Relaxed structures from a DFT study of these cases:
- Al on Ga's site with added H near the interface of amorphous HfO2 on amorphous InGaZnO4
- Al on Ga's site near the interface of amorphous HfO2 on amorphous InGaZnO4

They can include metastable forms and reference structures, such as a clean host or a free molecule. Learned potentials proposed many of the starting structures, and made any amorphous part.

A periodic cell (Ga20HHf40In20O160Zn20, charge -1), relaxed in r2SCAN:
261
Lattice="11 0 0 0 11 0 0 0 26.3517" pbc="T T T"
O 7.878 1.018 0.043
O 6.067 8.364 0.096
In 1.756 9.285 0.237
O 4.399 5.678 0.418
O 5.186 0.058 0.455
O 3.471 8.241 0.675
Ga 0.862 4.308 0.767
O 10.348 5.537 0.819
In 9.485 2.146 0.901
Zn 5.228 1.995 1.026
O 0.259 7.922 1.109
O 7.604 9.786 1.535
Zn 6.968 7.419 1.568
O 7.161 5.358 1.709
In 4.903 9.541 1.831
In 9.699 9.533 1.822
In 1.877 1.026 1.929
O 1.855 5.41 1.936
O 0.782 10.252 1.851
Zn 7.304 0.593 2.114
O 0.853 2.898 2.129
O 3.659 2.137 2.231
Ga 8.996 5.48 2.185
In 3.675 6.559 2.21
O 8.801 7.431 2.157
O 6.681 2.413 2.306
Ga 0.704 6.785 2.492
O 9.323 0.774 2.629
O 9.259 3.606 2.584
O 5.393 7.717 2.792
O 3.258 10.428 2.823
Zn 2.807 3.734 2.934
Zn 6.147 4.157 2.966
O 2.044 7.812 3.159
O 4.428 4.837 3.42
O 5.864 10.871 3.424
O 10.451 5.959 3.573
Ga 1.722 9.595 3.592
Zn 4.234 0.927 3.739
Zn 8.133 2.536 3.926
O 10.312 9.201 3.883
In 10.97 3.882 3.968
O 1.238 0.522 4.092
O 7.688 6.005 4.449
In 9.142 7.554 4.503
In 10.199 0.21 4.558
O 1.925 4.123 4.635
In 5.86 7.163 4.775
O 6.593 3.315 4.946
Ga 6.872 10.4 4.856
O 3.743 6.826 4.98
O 7.344 8.675 4.978
O 8.217 0.744 5.216
O 3.7 1.716 5.409
H 0.053 2.257 5.369
O 9.293 3.765 5.358
In 3.72 4.803 5.53
O 2.107 9.413 5.467
Ga 7.544 4.713 5.797
In 1.981 0.632 6.127
Zn 5.383 2.208 6.08
Ga 3.055 7.999 6.169
O 6.006 0.099 6.341
O 5.78 5.558 6.266
O 9.957 7.469 6.465
O 10.946 10.686 6.483
Ga 10.513 3.095 6.774
O 4.806 8.46 6.76
Zn 0.417 8.757 6.789
Ga 7.719 0.998 7.094
O 1.855 7.416 7.426
O 0.062 4.719 7.509
O 8.238 5.027 7.542
Ga 4.896 10.14 7.486
O 3.328 4.495 7.559
Ga 9.773 6.074 7.616
O 0.943 1.898 7.652
O 9.172 2.172 7.723
O 6.446 2.277 7.697
Zn 5.644 6.864 7.688
O 3.158 10.731 7.718
Zn 1.748 5.564 8.039
O 8.461 10.614 8.066
In 10.405 0.435 8.424
O 7.191 7.325 8.728
O 0.601 9.557 8.843
In 7.79 3.495 8.92
O 5.747 10.447 9.066
Zn 1.984 2.295 9.174
O 4.526 6.45 9.234
Ga 4.202 4.542 9.263
In 7.56 9.233 9.281
Ga 2.382 10.017 9.263
Zn 5.485 1.42 9.446
O 10.258 6.698 9.352
O 3.908 2.686 9.564
O 6.078 4.483 10.047
O 3.647 8.919 10.009
O 2.415 5.393 10.105
Ga 10.901 8.352 10.075
O 2.158 0.474 10.315
O 7.176 1.973 10.264
O 10.084 0.944 10.411
Ga 3.159 7.145 10.506
O 8.99 3.982 10.625
In 6.322 6.617 10.552
O 9.28 9.057 10.62
Ga 9.622 5.705 10.786
O 1.328 2.768 10.973
O 1.399 7.907 11.074
O 6.491 8.805 11.124
Ga 4.916 9.865 11.113
O 5.064 0.692 11.331
In 8.302 0.665 11.361
Zn 0.634 0.612 11.558
In 3.382 1.85 11.583
Ga 1.705 4.431 11.636
O 8.173 6.447 11.633
Zn 6.78 3.365 11.697
O 0.001 5.232 11.911
O 4.54 6.754 11.872
O 3.477 3.925 12.177
In 9.88 3.234 12.447
In 8.569 8.453 12.552
O 0.297 9.957 12.576
O 4.223 9.425 12.792
O 7.924 2.175 12.892
Ga 4.467 5.238 12.884
Ga 1.061 8.326 12.958
O 8.085 10.516 13.034
O 10.774 1.553 13.208
O 6.187 4.536 13.157
O 2.653 1.025 13.347
O 10.388 7.495 13.368
O 2.01 6.695 13.454
Zn 5.516 8.261 13.483
O 1.152 3.918 13.604
Zn 7.758 5.797 13.71
O 7.213 7.632 13.858
O 9.383 4.606 13.988
Zn 10.264 10.715 13.953
Hf 0.218 5.732 14.132
Zn 3.276 10.327 14.164
Hf 1.427 2.125 14.47
Hf 7.424 0.976 14.624
O 4.259 5.526 14.719
O 1.851 8.859 14.748
O 5.657 2.261 15.068
Hf 2.988 7.139 15.272
O 4.709 8.221 15.326
Hf 5.67 4.241 15.396
O 8.97 10.882 15.396
O 0.674 0.318 15.527
O 8.432 2.358 15.725
O 7.342 5.207 15.683
O 6.096 10.834 15.728
O 1.647 5.66 15.835
O 2.878 2.623 15.853
O 0.088 2.793 15.941
O 10.197 6.018 15.92
O 3.359 10.737 16.07
Hf 9.191 4.268 16.195
Hf 4.527 1.272 16.528
Hf 10.003 1.154 16.581
Hf 1.308 9.737 16.719
Hf 5.84 9.042 16.777
O 7.516 8.047 16.928
O 2.403 7.854 17.146
O 10.806 8.26 17.135
O 5.379 4.261 17.332
Hf 1.766 3.351 17.487
Hf 0.601 6.412 17.453
O 10.886 4.338 17.659
O 10.482 10.602 17.827
O 5.091 7.4 17.908
O 5.853 1.462 18.046
O 8.308 4.604 17.959
Hf 6.746 6.1 18.143
Hf 9.039 8.75 18.14
O 9.326 1.969 18.312
O 3.469 2.273 18.272
O 2.251 10.265 18.356
O 5.104 9.912 18.531
O 2.113 5.141 18.562
O 7.955 10.396 18.562
O 1.022 1.983 18.667
Hf 3.543 8.493 19.015
Hf 5.222 3.209 19.16
O 8.12 7.173 19.198
Hf 9.829 3.763 19.305
O 10.586 6.128 19.322
Hf 9.67 0.407 19.655
Hf 2.554 0.837 19.692
O 5.833 5.286 19.689
O 1.659 7.766 19.693
Hf 6.309 0.241 19.758
O 9.976 8.95 19.972
O 6.843 2.498 20.181
O 4.556 1.26 20.38
Hf 1.383 5.761 20.383
O 8.622 4.76 20.524
O 0.517 0.162 20.617
O 2.997 9.916 20.619
O 0.417 4.031 20.734
O 4.26 7.581 20.656
O 9.69 2.194 20.779
O 4.158 3.818 20.79
O 8.106 0.156 20.931
Hf 9.256 6.658 20.915
Hf 0.786 9.116 21.049
O 2.264 1.99 21.395
O 5.985 9.901 21.448
Hf 4.67 5.706 21.591
Hf 7.553 3.527 21.759
O 0.154 7.009 21.756
Hf 0.376 2.236 21.898
O 7.917 7.799 21.864
O 2.546 5.923 21.993
Hf 4.124 2.32 22.327
O 6.509 5.185 22.274
Hf 4.178 9.208 22.26
Hf 7.904 9.752 22.398
O 2.077 8.674 22.605
O 10.082 9.532 22.567
O 4.024 0.207 22.842
O 6.16 2.409 22.879
O 8.948 5.575 22.857
O 5.084 7.363 23.091
O 4.144 4.269 23.213
O 8.716 2.868 23.287
O 0.602 0.795 23.459
O 0.4 3.381 23.549
Hf 1.521 6.951 23.466
Hf 7.253 6.692 23.568
O 8.516 0.086 24.008
O 7.26 8.736 24.114
O 3.26 2.105 24.299
Hf 9.682 4.407 24.392
Hf 10.399 10.391 24.384
O 3.958 9.243 24.512
O 6.118 0.28 24.554
Hf 7.306 1.967 24.584
O 0.081 6.01 24.594
O 2.943 6.312 24.707
Hf 4.122 0.221 24.875
O 5.901 5.806 24.877
O 0.611 8.607 24.891
Hf 1.196 2.026 25.027
Hf 3.975 4.313 25.183
O 8.488 6.319 25.243
Hf 4.585 7.383 25.316
O 8.223 3.578 25.637
O 5.549 3.03 25.737
Hf 7.259 10.003 25.795
O 10.791 0.761 25.934
Hf 10.144 7.242 25.894
O 9.296 9.23 25.918
O 10.749 3.279 25.968
O 2.245 3.651 26.033
O 2.381 0.373 26.113
Zn 6.786 4.76 26.273

A periodic cell (Ga20HHf40In20O160Zn20, charge -1), relaxed in r2SCAN:
261
Lattice="11 0 0 0 11 0 0 0 26.3517" pbc="T T T"
O 6.09 8.408 0.047
In 1.776 9.338 0.197
O 5.188 0.115 0.422
O 4.417 5.762 0.367
Ga 0.933 4.391 0.724
O 3.48 8.284 0.66
In 9.418 2.232 0.839
O 10.427 5.628 0.868
Zn 5.258 2.049 1.023
O 0.301 7.99 1.082
O 7.645 9.797 1.492
Zn 7.064 7.574 1.563
O 7.264 5.476 1.681
In 4.869 9.605 1.786
In 9.732 9.623 1.802
O 0.766 10.346 1.78
In 1.934 1.073 1.912
O 1.919 5.474 1.932
Zn 7.294 0.598 2.06
O 1.044 3.005 2.121
O 6.797 2.459 2.215
Ga 9.066 5.566 2.237
In 3.74 6.64 2.212
O 8.887 7.521 2.22
O 3.73 2.143 2.271
Ga 0.733 6.831 2.458
O 9.299 0.868 2.582
O 9.345 3.698 2.609
O 5.471 7.825 2.74
O 3.207 10.45 2.779
Zn 2.896 3.814 2.851
Zn 6.316 4.197 2.868
O 4.549 4.835 3.133
O 2.03 7.88 3.178
O 5.863 10.901 3.36
Ga 1.59 9.671 3.53
O 10.525 6 3.619
Zn 4.207 0.886 3.775
Zn 8.258 2.487 3.843
In 0.141 3.911 3.851
O 10.421 9.327 3.871
O 1.216 0.646 4.066
O 7.812 6.062 4.47
In 9.239 7.657 4.496
In 10.194 0.385 4.568
O 3.88 6.755 4.715
In 5.955 7.334 4.735
O 1.951 4.346 4.801
Ga 6.865 10.459 4.805
O 6.904 3.41 4.913
O 7.448 8.768 4.902
O 10.209 2.59 5.142
O 8.186 0.745 5.198
In 4.148 4.675 5.284
O 2.1 9.471 5.366
O 3.757 1.387 5.531
Ga 3.052 7.967 5.785
Ga 7.376 4.909 5.853
In 1.968 0.543 6.123
Zn 5.245 2.491 6.097
O 6.038 0.038 6.34
O 5.834 5.839 6.288
O 9.899 7.528 6.505
O 10.945 10.692 6.481
Zn 1.656 5.366 6.558
O 4.725 8.489 6.588
Zn 0.461 8.733 6.716
Ga 10.522 2.97 6.924
O 1.812 7.236 6.902
Ga 7.632 0.971 7.063
O 10.947 4.722 7.157
H 3.149 3.558 7.44
Ga 4.817 10.161 7.392
O 8.301 4.907 7.456
O 0.925 1.91 7.648
Ga 9.752 6.086 7.596
O 6.373 2.261 7.681
O 3.076 4.472 7.745
O 9.103 2.134 7.764
Zn 5.417 7.021 7.753
O 3.082 10.661 7.756
O 8.399 10.589 8.053
In 10.343 0.313 8.422
O 7.095 7.277 8.704
O 0.606 9.409 8.78
In 7.695 3.459 8.916
O 5.656 10.374 9.016
In 7.496 9.192 9.237
Zn 1.86 2.23 9.281
O 4.413 6.427 9.275
O 10.215 6.6 9.342
Ga 2.348 9.949 9.295
Zn 5.417 1.365 9.417
Ga 4.016 4.552 9.474
O 3.826 2.648 9.587
Ga 10.857 8.261 10.042
O 5.987 4.454 10.113
O 3.592 8.855 10.071
O 2.075 0.416 10.319
O 7.102 1.931 10.254
O 10.066 0.875 10.389
O 2.55 5.316 10.513
O 8.928 3.926 10.606
In 6.289 6.575 10.55
Ga 3.11 7.107 10.643
O 9.245 8.998 10.56
Ga 9.586 5.636 10.797
O 1.302 2.705 11.083
O 1.328 7.868 11.095
O 6.476 8.771 11.105
Ga 4.894 9.809 11.107
O 5.037 0.63 11.307
In 8.263 0.647 11.332
Zn 0.584 0.575 11.605
In 3.36 1.758 11.614
O 8.144 6.412 11.624
Zn 6.729 3.337 11.705
Ga 1.702 4.33 11.849
O 10.927 5.139 11.955
O 4.581 6.717 11.961
O 3.499 3.722 12.423
In 9.804 3.216 12.485
In 8.528 8.429 12.507
O 0.203 9.914 12.586
O 4.206 9.382 12.788
O 7.87 2.146 12.88
Ga 4.468 5.152 12.9
Ga 0.991 8.297 12.973
O 8.076 10.498 13.013
O 10.698 1.53 13.232
O 6.208 4.512 13.206
O 2.555 0.918 13.338
O 10.328 7.455 13.378
O 1.955 6.651 13.454
Zn 5.472 8.168 13.464
O 1.101 3.891 13.677
Zn 7.735 5.804 13.756
O 7.204 7.632 13.862
Zn 10.16 10.68 13.944
O 9.321 4.583 14.038
Hf 0.151 5.718 14.161
Zn 3.255 10.259 14.164
Hf 1.383 2.054 14.484
Hf 7.373 0.96 14.621
O 4.237 5.493 14.736
O 1.81 8.82 14.736
O 5.618 2.235 15.069
Hf 2.955 7.096 15.26
O 4.672 8.188 15.309
Hf 5.654 4.219 15.403
O 8.898 10.853 15.412
O 0.619 0.285 15.524
O 8.378 2.342 15.723
O 6.044 10.81 15.706
O 2.831 2.567 15.849
O 7.303 5.223 15.763
O 1.607 5.637 15.842
O 0.043 2.757 15.951
O 10.153 6.004 15.95
O 3.312 10.701 16.061
Hf 9.166 4.238 16.228
Hf 4.491 1.236 16.521
Hf 9.952 1.124 16.575
Hf 5.814 9.012 16.747
Hf 1.291 9.717 16.709
O 7.502 8.045 16.911
O 2.389 7.834 17.132
O 10.79 8.247 17.129
O 5.327 4.238 17.33
Hf 1.741 3.332 17.48
Hf 0.588 6.403 17.463
O 10.871 4.323 17.657
O 10.463 10.588 17.827
O 5.082 7.382 17.895
O 5.833 1.451 18.021
O 8.295 4.568 17.997
Hf 6.748 6.081 18.108
Hf 9.022 8.743 18.124
O 9.317 1.967 18.309
O 3.445 2.248 18.258
O 2.224 10.251 18.349
O 5.087 9.906 18.495
O 2.105 5.12 18.553
O 7.948 10.394 18.553
O 1.001 1.984 18.686
Hf 3.539 8.482 18.997
Hf 5.2 3.197 19.142
O 8.124 7.15 19.164
Hf 9.834 3.762 19.32
O 10.59 6.101 19.324
Hf 9.666 0.411 19.643
Hf 6.301 0.24 19.73
Hf 2.545 0.826 19.677
O 5.844 5.266 19.672
O 1.658 7.75 19.67
O 9.966 8.909 19.964
O 6.833 2.483 20.143
O 4.547 1.264 20.358
Hf 1.395 5.749 20.378
O 0.509 0.153 20.607
O 8.65 4.764 20.561
O 4.265 7.578 20.637
O 3.001 9.909 20.595
O 0.429 4.024 20.743
O 9.685 2.191 20.781
O 4.143 3.83 20.771
O 8.1 0.172 20.908
Hf 9.267 6.683 20.9
Hf 0.788 9.107 21.026
O 2.261 1.987 21.372
O 5.984 9.91 21.417
Hf 4.685 5.712 21.57
Hf 7.521 3.52 21.718
O 0.17 7.015 21.741
O 7.898 7.816 21.819
Hf 0.38 2.228 21.882
O 2.56 5.932 21.98
Hf 4.183 9.22 22.24
Hf 4.112 2.33 22.303
O 6.531 5.2 22.255
Hf 7.912 9.768 22.365
O 10.087 9.542 22.539
O 2.084 8.686 22.58
O 4.029 0.216 22.812
O 6.14 2.406 22.843
O 8.988 5.665 22.875
O 5.104 7.392 23.075
O 4.168 4.29 23.194
O 8.664 2.935 23.285
O 0.629 0.811 23.443
Hf 1.536 6.968 23.448
O 0.372 3.386 23.537
Hf 7.274 6.72 23.539
O 8.525 0.101 23.967
O 7.298 8.747 24.083
O 3.25 2.112 24.257
Hf 9.699 4.433 24.367
Hf 10.403 10.422 24.351
O 6.124 0.285 24.506
O 3.941 9.272 24.502
Hf 7.257 2.009 24.577
O 0.108 6.023 24.602
O 2.967 6.344 24.669
Hf 4.126 0.251 24.843
O 5.926 5.818 24.841
O 0.626 8.633 24.86
Hf 1.203 2.062 25.015
Hf 4.037 4.364 25.165
O 8.505 6.328 25.272
Hf 4.604 7.416 25.299
O 5.576 3.03 25.686
O 8.268 3.586 25.668
Hf 7.284 10.026 25.744
O 10.763 0.828 25.885
Hf 10.18 7.284 25.88
O 9.32 9.256 25.886
O 10.789 3.35 25.991
O 2.296 3.695 25.996
O 2.383 0.423 26.092
Zn 6.932 4.918 26.232
O 7.866 1.025 26.343

A periodic cell (Ga20HHf40In20O160Zn20, charge -1), relaxed in r2SCAN:
261
Lattice="11 0 0 0 11 0 0 0 26.3517" pbc="T T T"
O 7.871 1.059 0.029
O 6.06 8.404 0.088
In 1.722 9.322 0.225
O 5.179 0.089 0.433
O 4.38 5.731 0.407
O 3.445 8.288 0.649
Ga 0.856 4.369 0.68
O 10.349 5.609 0.844
In 9.52 2.185 0.877
Zn 5.244 2.032 0.976
O 0.204 7.972 1.101
O 7.618 9.804 1.517
Zn 6.977 7.539 1.61
O 7.182 5.461 1.686
In 4.835 9.598 1.819
O 0.737 10.309 1.82
In 1.87 1.054 1.899
O 1.838 5.414 1.919
In 9.689 9.59 1.859
O 0.76 2.873 1.951
Zn 7.279 0.623 2.064
O 3.657 2.159 2.15
Ga 8.998 5.543 2.212
In 3.651 6.633 2.189
O 6.646 2.452 2.301
O 8.791 7.493 2.299
Ga 0.658 6.796 2.463
O 9.271 0.865 2.621
O 9.221 3.685 2.615
Zn 2.915 3.794 2.786
O 5.365 7.79 2.789
O 3.191 10.466 2.829
Zn 6.209 4.225 2.906
O 1.987 7.858 3.106
O 4.486 4.897 3.353
O 5.835 10.906 3.373
O 10.454 5.955 3.616
Ga 1.591 9.636 3.574
Zn 4.215 0.979 3.701
Zn 8.154 2.482 3.845
In 0.085 3.859 3.772
O 10.355 9.322 3.926
O 1.218 0.635 4.076
O 1.99 4.017 4.498
In 9.129 7.634 4.521
In 10.19 0.409 4.605
O 7.64 6.046 4.558
In 5.793 7.265 4.792
Ga 6.825 10.433 4.823
O 3.67 6.853 4.9
O 6.74 3.324 4.966
O 7.314 8.717 4.966
O 8.155 0.734 5.203
O 10.168 2.661 5.18
O 3.731 1.791 5.375
In 3.681 4.819 5.396
O 2.034 9.435 5.438
Ga 7.232 4.835 5.887
In 2.033 0.65 6.076
Zn 5.428 2.198 6.057
Ga 2.99 8.014 6.109
O 5.948 0.106 6.315
O 5.575 5.583 6.31
O 9.918 7.56 6.483
O 10.982 10.825 6.534
O 4.763 8.434 6.716
Zn 0.386 8.844 6.774
Ga 10.637 3.082 6.926
Ga 7.745 0.998 7.068
H 2.61 3.582 7.317
O 3.095 4.422 7.419
O 0.05 4.81 7.398
O 8.298 4.916 7.396
O 1.855 7.468 7.434
O 1.154 2.109 7.5
Ga 4.876 10.125 7.455
Ga 9.727 6.123 7.577
O 6.481 2.272 7.682
O 3.135 10.71 7.697
O 9.226 2.169 7.776
Zn 5.48 6.88 7.774
O 8.437 10.577 8.023
Zn 1.674 5.678 8.143
In 10.34 0.376 8.487
O 7.132 7.257 8.709
O 0.567 9.525 8.838
In 7.8 3.478 8.933
O 5.723 10.392 9.046
Zn 1.947 2.136 9.215
Ga 2.367 9.939 9.219
O 4.448 6.287 9.296
O 10.268 6.663 9.333
In 7.551 9.183 9.264
Zn 5.512 1.375 9.394
O 3.899 2.622 9.474
Ga 4.184 4.447 9.752
O 3.652 8.852 9.963
O 2.292 5.385 10.107
Ga 10.888 8.318 10.083
O 6.116 4.453 10.181
O 2.145 0.389 10.304
O 7.164 1.96 10.266
O 10.047 0.949 10.462
O 9.085 3.945 10.541
In 6.35 6.591 10.593
Ga 3.123 7.126 10.554
O 9.268 9.017 10.632
Ga 9.657 5.668 10.782
O 1.395 2.684 11.005
O 1.394 7.907 11.092
O 6.481 8.755 11.12
Ga 4.911 9.82 11.069
In 8.196 0.527 11.324
O 5.097 0.65 11.3
Zn 0.61 0.573 11.565
In 3.401 1.763 11.56
Ga 1.686 4.374 11.641
Zn 6.7 3.256 11.749
O 8.213 6.396 11.651
O 3.66 3.99 11.816
O 10.997 5.163 11.942
O 4.533 6.748 11.893
In 9.774 3.142 12.399
In 8.608 8.409 12.589
O 0.302 9.949 12.608
O 4.209 9.405 12.757
O 7.887 2.095 12.889
Ga 4.476 5.222 12.895
Ga 1.071 8.321 12.983
O 8.153 10.47 13.101
O 10.815 1.58 13.232
O 6.178 4.49 13.194
O 2.731 1.027 13.368
O 10.422 7.452 13.388
Zn 5.514 8.234 13.437
O 2.027 6.69 13.458
O 1.401 3.943 13.558
Zn 7.779 5.75 13.694
O 7.202 7.581 13.837
O 9.426 4.539 13.979
Zn 10.245 10.731 13.951
Hf 0.246 5.682 14.114
Zn 3.307 10.295 14.164
Hf 1.471 2.134 14.447
Hf 7.46 0.942 14.66
O 4.221 5.453 14.711
O 1.863 8.846 14.755
O 5.689 2.242 15.091
Hf 2.989 7.112 15.273
O 4.716 8.174 15.29
Hf 5.68 4.217 15.4
O 0.722 0.329 15.539
O 9.013 10.883 15.455
O 8.482 2.352 15.719
O 7.359 5.184 15.656
O 6.112 10.811 15.721
O 2.92 2.608 15.85
O 1.654 5.622 15.84
O 0.147 2.831 15.902
O 10.209 6.007 15.89
O 3.401 10.69 16.068
Hf 9.198 4.267 16.186
Hf 4.531 1.253 16.524
Hf 10.07 1.179 16.59
Hf 1.309 9.726 16.708
Hf 5.82 9.026 16.751
O 7.508 8.061 16.914
O 2.396 7.838 17.137
O 10.798 8.259 17.118
O 5.396 4.29 17.34
Hf 0.592 6.409 17.437
Hf 1.779 3.365 17.456
O 10.883 4.335 17.65
O 10.487 10.603 17.835
O 5.077 7.395 17.894
O 5.854 1.468 18.032
O 8.306 4.624 17.952
Hf 6.74 6.106 18.145
Hf 9.036 8.767 18.123
O 9.337 1.991 18.3
O 3.473 2.288 18.265
O 2.259 10.259 18.339
O 2.113 5.151 18.549
O 5.108 9.912 18.514
O 1.028 1.955 18.587
O 7.962 10.412 18.565
Hf 3.539 8.499 19.001
Hf 5.216 3.218 19.147
O 8.114 7.192 19.181
Hf 9.817 3.796 19.3
O 10.584 6.13 19.307
Hf 9.655 0.432 19.638
Hf 6.304 0.246 19.74
Hf 2.551 0.844 19.663
O 5.839 5.3 19.698
O 1.658 7.779 19.681
O 9.971 8.919 19.967
O 6.845 2.511 20.149
O 4.556 1.272 20.361
Hf 1.383 5.773 20.365
O 8.625 4.796 20.532
O 0.505 0.176 20.592
O 4.258 7.596 20.644
O 2.991 9.931 20.602
O 0.428 4.032 20.698
O 9.679 2.218 20.763
O 4.157 3.833 20.776
O 8.098 0.183 20.922
Hf 9.257 6.711 20.899
Hf 0.786 9.129 21.029
O 2.261 2.002 21.357
O 5.977 9.922 21.429
Hf 4.671 5.723 21.581
Hf 7.533 3.543 21.726
O 0.16 7.027 21.74
O 7.895 7.836 21.84
Hf 0.375 2.246 21.864
O 2.546 5.937 21.975
Hf 4.176 9.227 22.242
Hf 4.117 2.334 22.305
O 6.512 5.204 22.273
Hf 7.894 9.786 22.386
O 2.074 8.694 22.588
O 10.069 9.557 22.551
O 4.019 0.226 22.819
O 6.149 2.424 22.85
O 8.96 5.659 22.846
O 5.088 7.386 23.071
O 4.147 4.293 23.195
O 8.694 2.912 23.26
O 0.603 0.821 23.431
Hf 1.525 6.97 23.444
O 0.395 3.409 23.5
Hf 7.246 6.73 23.543
O 8.508 0.121 23.99
O 7.245 8.768 24.099
O 3.248 2.12 24.269
Hf 9.675 4.438 24.344
Hf 10.387 10.427 24.362
O 6.111 0.314 24.538
O 3.961 9.269 24.485
Hf 7.286 2.011 24.574
O 0.091 6.029 24.59
O 2.952 6.349 24.681
Hf 4.111 0.244 24.851
O 5.892 5.839 24.864
O 0.604 8.636 24.866
Hf 1.193 2.068 24.987
Hf 3.999 4.362 25.162
O 8.479 6.354 25.24
Hf 4.587 7.425 25.305
O 8.224 3.621 25.613
O 5.561 3.063 25.693
Hf 7.255 10.034 25.775
O 10.778 0.818 25.895
O 10.733 3.35 25.897
Hf 10.143 7.291 25.852
O 9.288 9.262 25.885
O 2.25 3.705 25.978
O 2.366 0.391 26.084
Zn 6.85 4.86 26.244
